Relaxed structures: P6/mmm TaB2(0001) on P6/mmm NbB2(0001)

1 cell of TaB2(0001) on 1 of NbB2(0001), with [2-1-10] along [11-20]; the film is strained by +0.5% and +0.5% in the plane and −0.2% along its normal. The learned potential PET-MAD placed the film on the substrate, for up to three pairs of terminations. DFT then relaxed up to 6 Å on each side of the interface, with the rest of the substrate held and the rest of the film rigid, and the same atoms of each slab alone.

The interface (16 B, 4 Nb and 4 Ta atoms), relaxed in r2SCAN+rVV10:
24
Lattice="3.0982 0 0 -1.5491 2.6832 0 0 0 38.4" pbc="T T F"
B 1.547 0.89 6.845
B -0.001 1.786 6.844
Nb 1.548 2.68 8.476
B 1.548 0.893 10.148
B 0 1.787 10.148
Nb 0 0 11.807
B 1.549 0.894 13.466
B 0 1.789 13.466
Nb 0 0 15.126
B 1.552 0.893 16.793
B -0.003 1.791 16.793
Nb 0 0 18.467
B 1.552 0.893 20.12
B -0.002 1.79 20.12
Ta 0 0 21.753
B 1.551 0.894 23.402
B -0.001 1.79 23.402
Ta 0.001 0.001 25.055
B 1.55 0.895 26.707
B 0.001 1.789 26.707
Ta -1.549 2.682 28.354
B 1.548 0.895 30.022
B -0.001 1.788 30.022
Ta 3.097 0 31.571

The slab of P6/mmm NbB2(0001) alone (8 B and 4 Nb atoms), relaxed in r2SCAN+rVV10:
12
Lattice="3.0982 0 0 -1.5491 2.6832 0 0 0 25.6" pbc="T T F"
B 1.547 0.89 7.063
B -0.001 1.786 7.062
Nb 1.548 2.68 8.695
B 1.548 0.893 10.366
B 0 1.787 10.366
Nb 0 0 12.025
B 1.549 0.894 13.684
B 0 1.789 13.684
Nb 0 0 15.347
B 1.548 0.895 17.025
B 0.001 1.788 17.025
Nb 0 0 18.516

The strained slab of P6/mmm TaB2(0001) alone (8 B and 4 Ta atoms), relaxed in r2SCAN+rVV10:
12
Lattice="3.0982 0 0 -1.5491 2.6832 0 0 0 25.6" pbc="T T F"
B 1.548 0.896 7.082
B 0.003 1.789 7.082
Ta 0.001 0.001 8.735
B 1.547 0.897 10.338
B 0.004 1.788 10.338
Ta 0.001 0.001 11.983
B 1.55 0.896 13.635
B 0.001 1.79 13.635
Ta 0.001 0 15.282
B 1.548 0.896 16.95
B -0.001 1.788 16.95
Ta 3.097 0.001 18.499

The interface (16 B, 4 Nb and 4 Ta atoms), relaxed in r2SCAN+rVV10:
24
Lattice="3.0982 0 0 -1.5491 2.6832 0 0 0 38.4" pbc="T T F"
Nb 0.002 0.001 6.895
B 1.55 0.895 8.388
B 0 1.788 8.389
Nb 0.001 0 10.115
B 1.549 0.894 11.753
B 0 1.789 11.753
Nb 0 0 13.413
B 1.551 0.894 15.084
B -0.001 1.79 15.084
Nb 0 0 16.751
B 1.552 0.893 18.402
B -0.002 1.79 18.402
Ta 0.001 0 20.029
B 1.553 0.893 21.687
B -0.003 1.791 21.687
Ta 0.001 0 23.341
B 1.55 0.895 24.99
B 0 1.789 24.99
Ta 0 0 26.642
B 1.549 0.895 28.276
B 0 1.789 28.276
Ta 1.55 2.681 29.905
B 1.551 0.892 31.525
B 0.003 1.787 31.525

The slab of P6/mmm NbB2(0001) alone (8 B and 4 Nb atoms), relaxed in r2SCAN+rVV10:
12
Lattice="3.0982 0 0 -1.5491 2.6832 0 0 0 25.6" pbc="T T F"
Nb 0.002 0.001 7.055
B 1.55 0.895 8.548
B 0 1.788 8.549
Nb 0.001 0 10.275
B 1.549 0.894 11.913
B 0 1.789 11.913
Nb 0 0 13.573
B 1.547 0.896 15.241
B 0.002 1.788 15.241
Nb 0 0 16.856
B 1.548 0.895 18.523
B 0.001 1.788 18.523

The strained slab of P6/mmm TaB2(0001) alone (8 B and 4 Ta atoms), relaxed in r2SCAN+rVV10:
12
Lattice="3.0982 0 0 -1.5491 2.6832 0 0 0 25.6" pbc="T T F"
Ta 0.001 0.002 7.166
B 1.549 0.897 8.658
B 0.002 1.79 8.658
Ta 0.001 0.002 10.322
B 1.55 0.896 11.965
B 0.001 1.79 11.965
Ta 0.001 0.002 13.617
B 1.549 0.896 15.251
B 0 1.79 15.251
Ta -1.548 2.682 16.879
B 1.551 0.893 18.5
B 0.003 1.788 18.5

The interface (16 B, 4 Nb and 4 Ta atoms), relaxed in r2SCAN+rVV10:
24
Lattice="3.0982 0 0 -1.5491 2.6832 0 0 0 38.4" pbc="T T F"
B 1.547 0.89 6.551
B -0.001 1.786 6.551
Nb 1.548 2.68 8.183
B 1.548 0.893 9.854
B 0 1.787 9.854
Nb 0 0 11.513
B 1.549 0.894 13.173
B 0 1.789 13.173
Nb 3.094 0.003 14.82
B 1.546 0.896 16.492
B -0.006 1.792 16.518
Nb 3.091 0.004 18.071
Ta 1.566 0.884 20.503
B 0.016 1.779 22.045
B -1.536 2.675 22.078
Ta 1.566 0.884 23.727
B 0.013 1.781 25.362
B -1.536 2.675 25.362
Ta 1.562 0.886 27.013
B 0.012 1.781 28.647
B -1.536 2.675 28.647
Ta 1.562 0.884 30.276
B 0.014 1.778 31.897
B -1.534 2.673 31.896
